Relaxed point defects in Zn4As2O9 (P21/c)

Each is one defect in a periodic cell, named by the atoms that it adds and removes. Nearby atoms may have rearranged, and its site needn't be the most stable one. Unless it was free, the lattice is the bulk crystal's, which may come from another functional.

Zn in place of one As atom (As15O72Zn33, charge -3), loosely relaxed in r2SCAN:
120
Lattice="5.3488 0 -8.9309 9.7979 -8.1839 0.0023 -9.7979 -8.1839 -0.0023" pbc="T T T"
O 10.137 -6.79 -8.886
Zn 5.443 -6.616 -8.895
Zn 8.615 -5.586 -8.713
Zn -1.25 -5.519 -8.69
Zn 12.001 -6.071 -8.559
O 4.133 -13.539 -7.973
O 3.755 -10.863 -8.036
O 4.227 -5.29 -8.034
O 3.798 -2.611 -8.028
O 1.516 -12.494 -7.939
O -2.499 -9.469 -7.94
O 7.24 -9.547 -7.904
O 1.547 -4.222 -7.857
O -4.943 -8.185 -7.771
Zn 0.674 -8.205 -7.701
O 4.815 -8.154 -7.732
Zn 10.393 -8.373 -7.571
O 7.254 -6.733 -7.537
O -2.545 -6.647 -7.463
O 8.708 -4.184 -7.244
O 8.755 -12.376 -7.11
O 12.098 -7.64 -7.073
As 4.185 -12.147 -6.996
As 4.232 -3.93 -7.034
O 2.258 -7.46 -6.94
As 7.445 -8.258 -6.83
As -2.298 -8.191 -6.839
As 0.521 -12.327 -6.567
As 0.563 -4.124 -6.501
As 3.823 -16.227 -6.434
O 5.728 -11.707 -6.447
As 3.755 -8.003 -6.407
O 5.744 -3.47 -6.39
O 9.048 -8.394 -6.202
O -0.685 -8.294 -6.238
O 0.741 -10.826 -5.862
Zn 7.358 -12.452 -5.769
Zn 7.427 -4.23 -5.785
O 0.803 -2.611 -5.778
O 3.167 -12.31 -5.663
O 3.217 -4.097 -5.686
O 0.616 -13.703 -5.599
O 4.273 -14.903 -5.486
O 3.773 -9.437 -5.542
O -3.31 -8.395 -5.488
O 6.467 -8.398 -5.454
O 4.26 -6.743 -5.35
O 0.745 -5.421 -5.426
O 3.832 -1.23 -5.436
Zn -3.953 -10.13 -4.762
Zn 5.803 -10.125 -4.696
Zn -0.497 -9.686 -4.724
Zn 9.215 -9.704 -4.632
O 7.693 -10.885 -4.46
O -2.079 -10.83 -4.492
Zn 2.581 -2.526 -4.522
Zn 2.794 -5.694 -4.447
Zn 2.998 -13.881 -4.257
Zn 2.829 -10.711 -4.285
Zn -3.88 -6.729 -4.26
Zn 5.969 -6.668 -4.286
O -2.332 -5.553 -4.34
O 7.495 -5.479 -4.327
Zn -0.453 -6.206 -4.038
Zn 9.439 -6.079 -3.965
O 1.222 -9.572 -3.652
O 1.146 -1.46 -3.572
O 1.563 -15.144 -3.529
O -1.08 -8.043 -3.479
O 8.713 -7.957 -3.488
O 4.611 -2.777 -3.461
O 2.036 -12.344 -3.39
O 4.616 -10.815 -3.439
O 1.532 -6.877 -3.419
O 2.187 -4.11 -3.249
O 4.579 -5.585 -3.079
Zn -1.885 -12.034 -2.975
O -5.273 -5.981 -3.007
Zn -2.174 -3.965 -2.979
O -3.697 -8.256 -2.8
O 6.117 -8.051 -2.773
As 1.547 -0.156 -2.554
As 1.532 -8.327 -2.538
O -0.365 -4.681 -2.535
O -0.277 -12.903 -2.419
As 4.807 -4.065 -2.373
Zn 4.73 -12.344 -2.325
As -2.114 -8.259 -2.136
As 7.718 -8.15 -2.127
O 3.024 -8.751 -1.855
O -6.727 -8.735 -1.904
As 1.153 -4.241 -1.913
As 1.359 -12.422 -1.825
O -3.397 -12.155 -1.726
Zn -5.216 -7.504 -1.727
O -3.272 -4.178 -1.462
O -1.847 -9.764 -1.415
O 7.907 -9.669 -1.411
Zn 4.761 -8.092 -1.41
O 10.267 -8.223 -1.255
O 0.479 -8.188 -1.221
O 3.221 -12.135 -1.051
O 1.009 -10.942 -1.064
O -1.962 -6.95 -1.071
O 7.851 -6.854 -1.04
O 3.791 -3.887 -1.023
O 1.179 -2.818 -0.995
O 1.489 -13.846 -0.853
O 1.556 -5.511 -0.843
Zn 3.086 -10.334 -0.374
Zn -6.584 -10.228 -0.364
Zn 6.533 -10.813 -0.26
Zn -3.291 -10.792 -0.168
Zn -3.217 -5.709 -0.159
O 4.981 -9.653 -0.087
Zn -0.003 -14.771 -0.035
Zn -0.16 -9.78 -0.013
O -4.767 -9.605 -0.046
O -5.014 -6.644 -0.002
Zn -0.087 -1.602 -0.046

Zn in place of one As atom (As15O72Zn33, charge -2, atomic moments summing to 0.9 μB), loosely relaxed in r2SCAN:
120
Lattice="5.3488 0 -8.9309 9.7979 -8.1839 0.0023 -9.7979 -8.1839 -0.0023" pbc="T T T"
O 10.134 -6.774 -8.857
Zn 5.449 -6.603 -8.882
Zn 8.613 -5.564 -8.704
Zn -1.245 -5.523 -8.687
Zn 12.007 -6.073 -8.547
O 4.159 -13.547 -7.953
O 3.77 -10.859 -8.044
O 4.198 -5.301 -8.03
O 3.802 -2.617 -8.037
O 1.548 -12.489 -7.918
O -2.503 -9.478 -7.941
O 7.25 -9.526 -7.901
O 1.542 -4.211 -7.873
O -4.942 -8.181 -7.761
Zn 0.674 -8.205 -7.7
O 4.814 -8.156 -7.725
Zn 10.397 -8.384 -7.566
O -2.537 -6.653 -7.468
O 7.248 -6.709 -7.531
O 8.739 -4.183 -7.212
O 8.75 -12.366 -7.135
O 12.098 -7.638 -7.056
As 4.202 -12.141 -7.007
As 4.225 -3.934 -7.035
O 2.249 -7.515 -6.879
As -2.3 -8.199 -6.841
As 7.455 -8.234 -6.83
As 0.55 -12.333 -6.548
As 0.558 -4.117 -6.514
As 3.823 -16.236 -6.425
O 5.732 -11.682 -6.418
As 3.77 -8.012 -6.39
O 5.741 -3.487 -6.395
O 9.054 -8.367 -6.194
O -0.687 -8.306 -6.242
Zn 7.375 -12.462 -5.777
O 0.786 -10.836 -5.825
Zn 7.425 -4.238 -5.784
O 0.786 -2.604 -5.788
O 3.205 -12.304 -5.654
O 3.204 -4.096 -5.691
O 0.671 -13.697 -5.564
O 3.826 -9.455 -5.512
O -3.311 -8.401 -5.489
O 6.473 -8.379 -5.455
O 4.261 -14.92 -5.449
O 0.731 -5.417 -5.442
O 3.839 -1.247 -5.44
O 4.261 -6.752 -5.333
Zn -3.955 -10.146 -4.772
Zn 5.79 -10.125 -4.795
Zn -0.514 -9.681 -4.728
Zn 9.2 -9.699 -4.635
O 7.661 -10.877 -4.468
O -2.08 -10.836 -4.497
Zn 2.794 -5.689 -4.451
Zn 2.577 -2.525 -4.52
Zn 2.702 -10.71 -4.394
Zn 2.941 -13.897 -4.293
Zn -3.875 -6.742 -4.268
Zn 5.967 -6.666 -4.265
O -2.346 -5.547 -4.335
O 7.499 -5.485 -4.323
Zn -0.455 -6.199 -4.042
Zn 9.419 -6.108 -3.976
O 1.193 -9.568 -3.642
O 1.137 -1.457 -3.581
O 1.543 -15.134 -3.503
O 4.597 -10.92 -3.522
O -1.079 -8.029 -3.477
O 8.697 -7.97 -3.477
O 4.617 -2.785 -3.455
O 2.056 -12.333 -3.381
O 1.536 -6.872 -3.424
O 2.193 -4.11 -3.252
O 4.584 -5.595 -3.059
Zn -1.901 -12.042 -2.981
O -5.306 -5.979 -3
Zn -2.155 -3.952 -2.982
O -3.695 -8.227 -2.799
O 6.095 -8.08 -2.767
As 1.536 -0.163 -2.551
As 1.54 -8.32 -2.543
O -0.363 -4.672 -2.543
O -0.277 -12.891 -2.43
As 4.811 -4.069 -2.362
Zn 4.715 -12.383 -2.342
As -2.11 -8.24 -2.133
As 7.699 -8.165 -2.12
O 3.053 -8.782 -1.915
O -6.732 -8.741 -1.913
As 1.156 -4.234 -1.919
As 1.336 -12.418 -1.836
O -3.391 -12.157 -1.715
Zn -5.214 -7.536 -1.706
O -3.308 -4.165 -1.499
O -1.844 -9.746 -1.413
O 7.898 -9.685 -1.41
Zn 4.739 -8.028 -1.394
O 0.51 -8.179 -1.211
O 10.266 -8.225 -1.244
O 3.268 -12.127 -1.078
O -1.952 -6.933 -1.067
O 1.048 -10.949 -1.031
O 7.839 -6.865 -1.035
O 3.798 -3.888 -1.009
O 1.185 -2.808 -1.006
O 1.494 -13.815 -0.836
O 1.553 -5.501 -0.843
Zn 3.081 -10.322 -0.375
Zn -6.585 -10.227 -0.37
Zn 6.533 -10.805 -0.254
Zn -3.289 -10.784 -0.174
Zn -3.207 -5.698 -0.158
O -4.766 -9.595 -0.057
O 4.975 -9.643 -0.104
Zn 0.002 -14.782 -0.04
Zn -0.156 -9.761 -0.029
O -5.002 -6.638 -0.005
Zn -0.071 -1.604 -0.027

As in place of one O atom (As17O71Zn32, charge +1), loosely relaxed in r2SCAN:
120
Lattice="5.3488 0 -8.9309 9.7979 -8.1839 0.0023 -9.7979 -8.1839 -0.0023" pbc="T T T"
O 0.37 -6.794 -8.856
Zn 5.423 -6.56 -8.921
Zn 5.335 -1.576 -8.925
O 10.137 -6.735 -8.789
Zn 8.609 -5.541 -8.691
Zn 2.244 -6.069 -8.565
Zn 12 -6.076 -8.503
O 3.73 -10.799 -8.077
O 1.493 -4.285 -7.988
O 3.886 -2.626 -8.011
O 1.595 -12.434 -7.908
O 4.188 -5.334 -7.935
O 4.071 -13.518 -7.781
O -2.603 -9.675 -7.834
O 7.441 -9.392 -7.819
O 4.907 -8.142 -7.707
As 5.925 -14.548 -7.47
Zn 0.62 -8.393 -7.508
Zn 10.365 -8.376 -7.512
O -4.959 -7.949 -7.489
O 7.245 -6.548 -7.423
O 8.699 -12.562 -7.228
O 8.787 -4.144 -7.204
O 2.314 -7.566 -7.054
As 4.114 -12.013 -6.959
As 4.235 -3.941 -6.974
O 12.049 -7.615 -6.949
As -2.395 -8.271 -6.819
As 7.468 -8.087 -6.769
As 0.589 -12.24 -6.558
As 0.508 -4.156 -6.6
O 5.678 -11.552 -6.465
As 3.826 -7.999 -6.409
O 5.732 -3.598 -6.255
As 3.685 -16.26 -6.186
O -0.765 -8.389 -6.177
O 9.084 -8.115 -6.055
O 0.67 -2.607 -5.954
Zn 7.28 -12.483 -5.864
O 0.814 -10.714 -5.871
Zn 7.453 -4.361 -5.822
O 3.11 -4.095 -5.718
O 3.168 -12.195 -5.585
O 0.761 -13.552 -5.494
O 3.819 -9.427 -5.513
O 0.744 -5.436 -5.515
O 3.78 -1.388 -5.463
O -3.309 -8.562 -5.361
O 6.465 -8.327 -5.428
O 4.216 -6.731 -5.338
O 4.07 -15.06 -5.063
Zn 5.803 -10.117 -4.874
Zn -3.876 -10.298 -4.717
Zn 9.193 -9.777 -4.696
O 7.637 -10.898 -4.581
Zn -0.609 -9.701 -4.631
Zn 9.333 -6.594 -4.556
Zn 2.541 -10.581 -4.514
Zn 2.739 -5.694 -4.476
O -2.009 -11.023 -4.44
O 7.575 -5.657 -4.369
O -2.334 -5.546 -4.384
Zn 2.612 -2.592 -4.443
Zn 2.723 -13.778 -4.298
Zn -3.86 -6.749 -4.285
Zn 5.92 -6.699 -4.227
Zn -0.458 -6.23 -4.144
O 1.129 -1.504 -3.671
O 1.429 -15.163 -3.539
O 4.607 -10.811 -3.478
O 1.107 -9.582 -3.548
O 1.493 -6.885 -3.478
O 8.686 -8.144 -3.433
O -1.104 -7.992 -3.447
O 4.642 -2.844 -3.424
O 1.997 -12.152 -3.322
O 2.223 -4.159 -3.24
O 4.551 -13.629 -3.096
Zn -2.03 -3.966 -3.108
Zn -1.895 -12.347 -3.033
O 4.611 -5.67 -3.009
O 6.062 -8.158 -2.759
O -3.714 -8.023 -2.705
O -0.347 -4.714 -2.57
As 1.541 -0.227 -2.624
As 1.527 -8.285 -2.534
As 4.835 -12.108 -2.428
As 4.831 -4.132 -2.335
As 7.648 -8.24 -2.107
As -2.108 -8.107 -2.088
O -0.345 -12.871 -1.987
O -6.743 -8.85 -2.009
O 3.068 -8.698 -1.943
As 1.158 -4.266 -1.931
As 1.268 -12.302 -1.823
O -3.36 -12.211 -1.715
O -3.386 -3.888 -1.744
Zn -5.101 -8.083 -1.367
Zn 4.73 -7.89 -1.387
O 7.921 -9.675 -1.277
O -1.907 -9.612 -1.344
O 10.328 -8.252 -1.261
O 0.524 -8.166 -1.18
O 1.899 -13.689 -1.06
O 3.819 -11.889 -1.083
O 7.795 -6.865 -1.087
O 1.178 -2.822 -1.054
O -1.9 -6.788 -1.04
O 3.823 -3.935 -0.986
Zn -0.037 -14.574 -0.859
O 1.26 -10.923 -0.844
O 1.555 -5.519 -0.845
Zn 3.163 -10.128 -0.378
Zn -3.296 -10.782 -0.256
Zn -6.702 -10.367 -0.3
Zn 6.564 -10.761 -0.147
Zn -0.181 -9.731 -0.069
O -4.847 -9.633 -0.063
O 5.047 -9.544 -0.077
Zn -6.247 -5.395 -0.034

As in place of one O atom (As17O71Zn32, charge +3), loosely relaxed in r2SCAN:
120
Lattice="5.3488 0 -8.9309 9.7979 -8.1839 0.0023 -9.7979 -8.1839 -0.0023" pbc="T T T"
O 0.35 -6.859 -8.87
O 10.131 -6.743 -8.898
Zn 5.391 -6.625 -8.928
Zn -0.993 -5.524 -8.856
Zn 8.568 -5.578 -8.762
Zn 5.433 -1.634 -8.846
Zn 2.2 -6.179 -8.59
Zn 11.978 -6.098 -8.531
O 3.822 -2.672 -8.166
O 4.103 -13.589 -8.002
O 3.851 -10.849 -7.983
O 1.389 -4.354 -8.034
O 1.61 -12.48 -7.877
O 4.082 -5.385 -7.921
O -2.569 -9.873 -7.76
O -4.92 -8.148 -7.77
O 7.46 -9.613 -7.722
O 4.9 -8.205 -7.688
O 7.243 -6.736 -7.727
Zn 10.418 -8.357 -7.629
Zn 0.626 -8.445 -7.492
O 8.79 -4.261 -7.181
O 8.263 -12.86 -7.118
As 4.145 -3.935 -7.075
As 4.2 -12.206 -7.025
As -2.334 -8.272 -6.996
O 2.327 -7.651 -7.037
O 12.11 -7.663 -7.039
As 7.504 -8.123 -6.83
As 6.83 -13.681 -6.485
As 0.591 -12.341 -6.528
O 5.855 -12.006 -6.484
As 3.837 -16.271 -6.423
Zn 7.92 -11.061 -6.439
As 3.843 -8.025 -6.372
As 1.086 -4.155 -6.384
O -0.747 -8.444 -6.189
O 9.112 -8.152 -6.199
O 5.526 -3.671 -6.163
O 10.073 -10.898 -6.079
O 2.829 -3.91 -5.857
O 0.833 -10.836 -5.806
Zn 7.42 -4.135 -5.832
O 3.28 -12.286 -5.622
O 0.806 -13.644 -5.458
O -3.316 -8.424 -5.537
O 6.485 -8.192 -5.493
O 0.785 -5.545 -5.515
O 3.88 -1.347 -5.523
O 4.205 -6.664 -5.375
O 4.187 -15.005 -5.337
O 3.889 -9.376 -5.341
Zn -3.932 -10.111 -4.794
O -2.468 -5.581 -4.783
Zn -0.579 -9.681 -4.689
O 7.639 -10.554 -4.575
Zn 9.305 -9.451 -4.648
O -2.109 -10.852 -4.47
Zn 2.572 -10.718 -4.485
Zn 2.781 -13.885 -4.412
Zn 5.768 -9.762 -4.425
O 7.531 -5.448 -4.376
Zn 5.967 -6.55 -4.338
Zn -3.938 -6.876 -4.225
Zn -0.546 -6.169 -4.166
Zn 2.852 -5.817 -4.224
Zn 2.862 -2.403 -4.156
Zn 9.386 -6.134 -4.056
O 1.221 -1.374 -3.734
O 1.109 -9.652 -3.57
O -1.11 -7.945 -3.466
O 8.726 -7.929 -3.455
O 4.586 -10.961 -3.419
O 1.466 -6.918 -3.425
O 4.681 -2.832 -3.403
O 1.554 -15.066 -3.348
O 2.161 -4.144 -3.336
O 2.14 -12.333 -3.181
O 4.575 -13.818 -3.098
Zn -1.975 -12.095 -3.015
O 4.611 -5.639 -3.024
Zn -1.941 -3.412 -2.988
O 6.055 -8.182 -2.895
O -0.449 -4.622 -2.755
O -3.693 -8.16 -2.728
As 1.505 -8.358 -2.549
As 1.574 -0.177 -2.541
As 4.824 -12.299 -2.412
O -0.383 -12.972 -2.311
As 4.841 -4.12 -2.294
As 7.652 -8.26 -2.194
As -2.079 -8.192 -2.1
O -6.725 -8.934 -1.98
O 3.059 -8.763 -1.971
As 1.065 -4.249 -2.026
As 1.178 -12.492 -1.801
O -3.365 -4.027 -1.797
O -3.373 -12.223 -1.65
O 7.868 -9.85 -1.645
Zn 4.73 -7.933 -1.46
O -1.863 -9.72 -1.391
Zn -5.065 -8.163 -1.355
O 0.527 -8.251 -1.175
O 10.312 -8.284 -1.219
O 1.097 -2.79 -1.193
O 3.828 -12.102 -1.033
O 7.738 -7.03 -1.04
O -1.909 -6.892 -1.024
O 3.751 -3.959 -1.01
O 1.215 -11.045 -0.891
O 1.42 -5.483 -0.917
O 1.556 -13.77 -0.7
Zn 3.15 -10.253 -0.558
Zn 6.503 -10.818 -0.278
Zn -0.148 -14.818 -0.242
Zn -6.667 -10.409 -0.241
O 5.015 -9.596 -0.171
Zn -3.232 -10.817 -0.141
Zn -0.172 -9.799 -0.101
O -4.796 -9.695 -0.049

As in place of one O atom (As17O71Zn32, charge +5), loosely relaxed in r2SCAN:
120
Lattice="5.3488 0 -8.9309 9.7979 -8.1839 0.0023 -9.7979 -8.1839 -0.0023" pbc="T T T"
O 10.174 -6.795 -8.849
Zn 8.672 -5.584 -8.786
Zn 5.358 -9.793 -8.721
Zn 5.669 -6.522 -8.701
Zn 8.18 -13.478 -8.56
Zn 12.029 -6.107 -8.594
O 3.831 -10.879 -8.075
O 3.757 -2.709 -8.116
O 1.485 -4.44 -7.958
O 4.18 -13.604 -7.892
O 1.628 -12.493 -7.936
O -2.516 -9.568 -7.902
O 7.23 -9.45 -7.86
Zn 2.517 -6.096 -7.907
O 4.75 -8.116 -7.763
O 4.323 -5.359 -7.828
O -4.996 -8.228 -7.748
O -2.521 -6.735 -7.638
Zn 10.468 -8.376 -7.536
O 7.31 -6.649 -7.51
Zn 0.786 -9.032 -7.316
O 8.787 -4.136 -7.286
O 8.72 -12.294 -7.119
As 4.225 -12.165 -7.003
O 2.242 -7.76 -6.956
As 4.262 -3.874 -6.989
As -2.262 -8.24 -6.91
As 7.491 -8.166 -6.768
O 12.077 -7.562 -6.814
As 0.574 -12.272 -6.641
As 0.553 -4.113 -6.555
As 3.837 -16.276 -6.371
O 5.733 -11.632 -6.433
O 5.787 -3.438 -6.423
O -0.669 -8.307 -6.255
As 3.833 -8.099 -6.331
O 9.081 -8.295 -6.154
O 0.851 -10.696 -5.998
Zn 7.454 -4.294 -5.894
O 0.802 -2.574 -5.906
Zn 7.38 -12.297 -5.716
O 3.196 -4.072 -5.694
O 3.224 -12.296 -5.626
O 0.715 -13.507 -5.49
O 3.863 -9.541 -5.466
O -3.277 -8.371 -5.544
O 6.387 -8.313 -5.496
O 0.762 -5.423 -5.516
O 3.893 -1.339 -5.448
O 4.258 -15.006 -5.287
O 4.149 -6.797 -5.301
Zn -3.943 -10.185 -4.978
Zn 2.575 -14.045 -4.799
Zn 5.796 -10.098 -4.771
O -2.102 -10.846 -4.602
Zn 2.482 -10.677 -4.59
Zn -0.655 -9.607 -4.648
Zn 9.228 -9.643 -4.606
Zn -3.725 -6.712 -4.557
Zn 2.46 -2.486 -4.616
O 7.642 -10.763 -4.439
Zn 2.805 -5.633 -4.354
O 7.491 -5.521 -4.418
Zn 5.937 -6.666 -4.262
O -2.356 -5.427 -4.331
Zn 9.327 -6.234 -4.091
Zn -0.461 -6.069 -4.117
O 1.08 -9.578 -3.611
O -1.199 -7.875 -3.569
O 1.183 -1.346 -3.63
O 8.633 -8.011 -3.468
O 1.459 -6.859 -3.465
O 1.491 -15.008 -3.443
O 4.611 -10.829 -3.317
O 2.185 -4.034 -3.265
O 4.613 -5.429 -3.228
O 4.857 -2.552 -3.227
O 2.444 -12.218 -3.09
Zn -2.069 -12.107 -3.149
O 4.479 -13.875 -2.855
Zn -2.103 -3.801 -2.947
O -0.236 -12.647 -2.844
O 6.014 -8.09 -2.775
As 1.412 -8.27 -2.556
O -3.666 -7.627 -2.606
O -0.393 -4.64 -2.543
As 1.579 -0.09 -2.545
As 4.296 -12.194 -2.423
As 4.874 -4.039 -2.331
As 7.618 -8.24 -2.133
Zn -4.86 -9.125 -2.049
As -1.783 -8.047 -1.996
As 1.12 -12.297 -1.929
As 1.144 -4.222 -1.937
O -6.721 -8.631 -1.827
O -3.642 -4.339 -1.771
O -3.321 -12.278 -1.689
O 2.821 -8.622 -1.692
O 7.81 -9.809 -1.483
O -2.1 -9.592 -1.47
As -4.085 -6.208 -1.466
Zn 4.683 -8.061 -1.381
O 0.128 -8.103 -1.334
O 10.284 -8.211 -1.25
O 1.144 -10.866 -1.033
O 7.832 -6.966 -1.026
O -2.135 -6.612 -1.039
O 3.825 -3.907 -1.019
O 1.16 -2.823 -0.988
O 1.343 -13.593 -0.858
O 1.589 -5.526 -0.914
O 3.727 -12.074 -0.823
Zn -6.735 -10.344 -0.339
Zn 3.1 -10.216 -0.261
Zn -3.172 -10.891 -0.216
Zn 6.471 -10.891 -0.224
O -4.754 -9.705 -0.155
O 4.993 -9.644 -0.076
Zn -0.16 -1.606 -0.115
Zn -0.024 -14.857 -0.048

As in place of one O atom (As17O71Zn32, charge -1), loosely relaxed in r2SCAN:
120
Lattice="5.3488 0 -8.9309 9.7979 -8.1839 0.0023 -9.7979 -8.1839 -0.0023" pbc="T T T"
O 0.466 -6.729 -8.913
Zn 5.457 -6.616 -8.897
Zn 5.309 -1.598 -8.878
O 10.139 -6.763 -8.847
Zn -1.063 -5.529 -8.816
Zn 8.602 -5.593 -8.699
Zn 11.996 -6.052 -8.558
Zn 2.285 -6.028 -8.573
O 4.075 -13.45 -8.056
O 3.821 -2.699 -8.07
O 3.751 -10.773 -8.04
O 1.515 -12.438 -7.946
O 7.231 -9.48 -7.934
O 4.202 -5.389 -7.909
O 1.601 -4.241 -7.896
O -2.551 -9.592 -7.823
O -5.077 -8.234 -7.739
O 4.825 -8.174 -7.705
Zn 0.594 -8.272 -7.562
Zn 10.412 -8.355 -7.52
O 7.215 -6.679 -7.514
As -2.757 -6.147 -7.338
O 8.825 -11.949 -7.221
O 8.738 -4.195 -7.207
As 4.188 -12.093 -7.044
O 2.284 -7.543 -6.97
As 4.199 -3.964 -6.993
O 12.05 -7.545 -6.943
As 7.417 -8.213 -6.828
As -2.341 -8.267 -6.745
As 0.546 -12.312 -6.566
As 0.584 -3.971 -6.558
As 3.767 -16.248 -6.363
O 5.7 -11.601 -6.428
As 3.795 -8.033 -6.371
O 5.712 -3.516 -6.369
O -0.707 -8.444 -6.154
O 9.017 -8.309 -6.186
Zn 7.429 -12.451 -5.826
O 0.77 -10.816 -5.821
Zn 7.393 -4.287 -5.834
O 0.929 -2.477 -5.825
O 3.176 -12.286 -5.705
O 3.188 -4.106 -5.646
O 0.715 -13.644 -5.539
O 6.421 -8.394 -5.467
O 0.653 -5.297 -5.495
O 3.795 -9.445 -5.437
O -3.341 -8.516 -5.37
O 3.786 -1.293 -5.43
O 4.231 -14.967 -5.338
O 4.218 -6.766 -5.307
Zn -4.025 -10.236 -4.796
Zn 5.788 -10.185 -4.847
Zn 9.238 -9.679 -4.669
Zn 2.503 -10.686 -4.58
Zn -0.611 -9.719 -4.614
O -2.132 -10.91 -4.514
O 7.688 -10.842 -4.54
Zn 2.549 -2.51 -4.462
Zn 2.808 -13.868 -4.414
Zn 2.784 -5.677 -4.41
O 7.444 -5.562 -4.389
Zn -3.808 -6.706 -4.33
Zn 5.913 -6.723 -4.237
O -2.326 -5.452 -4.222
Zn 9.343 -6.227 -4.134
Zn -0.462 -6.143 -4.059
O 1.513 -15.197 -3.6
O 1.108 -9.614 -3.578
O -1.091 -7.974 -3.465
O 8.669 -8.005 -3.481
O 1.515 -6.907 -3.48
O 1.092 -1.498 -3.499
O 4.656 -10.946 -3.424
O 4.587 -2.76 -3.385
O 2.178 -12.233 -3.342
O 2.192 -4.113 -3.217
O 4.558 -13.777 -3.094
Zn -2.111 -12.168 -3.066
O 4.556 -5.593 -3.041
Zn -2.041 -3.844 -3.017
O -0.38 -12.852 -2.659
O 6.075 -8.098 -2.741
O -3.686 -8.033 -2.741
As 1.54 -8.331 -2.549
O -0.361 -4.648 -2.486
As 1.513 -0.155 -2.54
As 4.802 -12.265 -2.382
As 4.753 -4.075 -2.325
As 7.685 -8.196 -2.113
As -2.089 -8.125 -2.101
As 1.143 -12.433 -2.014
O -6.776 -8.756 -1.881
O 3.046 -8.801 -1.924
As 1.163 -4.232 -1.878
O -3.441 -12.172 -1.681
O -3.422 -4.009 -1.671
O -1.893 -9.651 -1.391
O 7.883 -9.723 -1.42
Zn -5.065 -8.019 -1.407
Zn 4.716 -8.042 -1.364
O 1.583 -13.823 -1.185
O 0.508 -8.198 -1.214
O 10.237 -8.224 -1.233
O 3.778 -12.097 -1.033
O 1.133 -11.088 -0.972
O 7.842 -6.876 -1.048
O -1.873 -6.828 -1.031
O 3.759 -3.902 -0.965
O 1.56 -5.539 -0.855
O 1.185 -2.832 -0.934
Zn -6.683 -10.289 -0.296
Zn -3.278 -10.752 -0.199
Zn 6.541 -10.78 -0.191
Zn 3.132 -10.378 -0.242
Zn -0.014 -14.78 -0.082
Zn -0.123 -9.778 -0.063
O -4.819 -9.585 -0.07
O 4.994 -9.615 -0.052

As in place of one O atom (As17O71Zn32, charge +2, atomic moments summing to 0.7 μB), loosely relaxed in r2SCAN:
120
Lattice="5.3488 0 -8.9309 9.7979 -8.1839 0.0023 -9.7979 -8.1839 -0.0023" pbc="T T T"
Zn 5.42 -6.551 -8.903
Zn -0.925 -5.432 -8.914
O 0.358 -6.809 -8.847
O 10.101 -6.764 -8.802
Zn 8.59 -5.55 -8.705
Zn 2.24 -6.078 -8.555
Zn 11.95 -6.104 -8.534
O 3.75 -10.808 -8.085
O 1.501 -4.286 -7.983
O 3.882 -2.605 -8.002
O 4.204 -13.515 -7.851
O 1.653 -12.478 -7.907
O 4.178 -5.319 -7.935
O -2.588 -9.71 -7.827
O 7.46 -9.393 -7.804
O 4.914 -8.144 -7.701
O 4.856 -16.08 -7.555
Zn 0.648 -8.424 -7.508
Zn 10.35 -8.4 -7.515
As 5.887 -14.533 -7.4
O 7.241 -6.542 -7.421
O 8.718 -12.538 -7.214
O 8.833 -4.174 -7.203
O 2.321 -7.578 -7.053
As 4.155 -12.004 -6.966
O 12.06 -7.623 -7.005
As 4.231 -3.93 -6.969
As -2.34 -8.293 -6.845
As 7.471 -8.08 -6.766
As 0.632 -12.283 -6.56
As 0.533 -4.139 -6.589
O 5.709 -11.566 -6.446
As 3.831 -8.008 -6.403
O 5.728 -3.587 -6.25
As 3.693 -16.244 -6.234
O -0.73 -8.435 -6.173
O 9.09 -8.102 -6.045
O 0.667 -2.582 -5.954
O 0.86 -10.768 -5.854
Zn 7.37 -12.354 -5.825
Zn 7.462 -4.341 -5.847
O 3.103 -4.063 -5.713
O 3.199 -12.237 -5.609
O 0.807 -13.598 -5.494
O 3.832 -9.439 -5.502
O 0.752 -5.425 -5.507
O 3.803 -1.346 -5.471
O -3.318 -8.511 -5.408
O 6.473 -8.31 -5.42
O 4.21 -6.73 -5.342
O 4.118 -14.995 -5.176
Zn 5.786 -10.078 -4.818
Zn -3.873 -10.258 -4.732
Zn 9.21 -9.751 -4.683
Zn -0.581 -9.714 -4.628
Zn 9.321 -6.576 -4.566
O -2.02 -10.989 -4.476
O 7.633 -10.842 -4.516
Zn 2.557 -10.618 -4.487
Zn 2.733 -5.689 -4.484
O 7.579 -5.632 -4.379
O -2.353 -5.525 -4.429
Zn 2.65 -2.566 -4.401
Zn 2.72 -13.808 -4.316
Zn -3.856 -6.746 -4.23
Zn 5.917 -6.667 -4.249
Zn -0.462 -6.224 -4.148
O 1.148 -1.458 -3.664
O 4.575 -10.869 -3.473
O 1.109 -9.606 -3.543
O -1.111 -7.982 -3.461
O 1.496 -6.897 -3.49
O 1.437 -15.118 -3.44
O 8.702 -8.113 -3.398
O 4.634 -2.823 -3.434
O 2.026 -12.212 -3.257
O 2.217 -4.155 -3.244
O 4.527 -13.691 -3.085
Zn -1.921 -12.295 -3.066
Zn -2.056 -3.962 -3.08
O 4.613 -5.657 -3.026
O 6.027 -8.186 -2.793
O -3.709 -8.049 -2.71
O -0.361 -4.711 -2.591
As 1.549 -0.212 -2.577
As 1.522 -8.292 -2.541
As 4.797 -12.164 -2.415
As 4.821 -4.12 -2.348
As 7.6 -8.282 -2.132
As -2.097 -8.111 -2.091
O -0.37 -12.817 -2.022
O -6.738 -8.855 -1.979
O 3.054 -8.728 -1.949
As 1.142 -4.261 -1.944
As 1.252 -12.287 -1.775
O -3.366 -12.204 -1.734
O -3.427 -3.928 -1.732
O -1.893 -9.621 -1.357
Zn -5.08 -8.102 -1.355
Zn 4.698 -7.91 -1.403
O 7.911 -9.712 -1.311
O 10.348 -8.209 -1.191
O 0.515 -8.147 -1.191
Zn -0.176 -14.56 -1.069
O 3.755 -11.959 -1.081
O 7.729 -6.905 -1.091
O 1.168 -2.805 -1.085
O -1.911 -6.793 -1.039
O 3.823 -3.94 -0.99
O 1.713 -13.654 -0.823
O 1.251 -10.882 -0.848
O 1.533 -5.5 -0.843
Zn 3.167 -10.148 -0.368
Zn -3.277 -10.799 -0.271
Zn -6.687 -10.381 -0.295
Zn 6.562 -10.784 -0.142
O -4.826 -9.657 -0.062
Zn -0.186 -9.703 -0.082
O 5.045 -9.565 -0.09
Zn -0.01 -1.61 -0.001
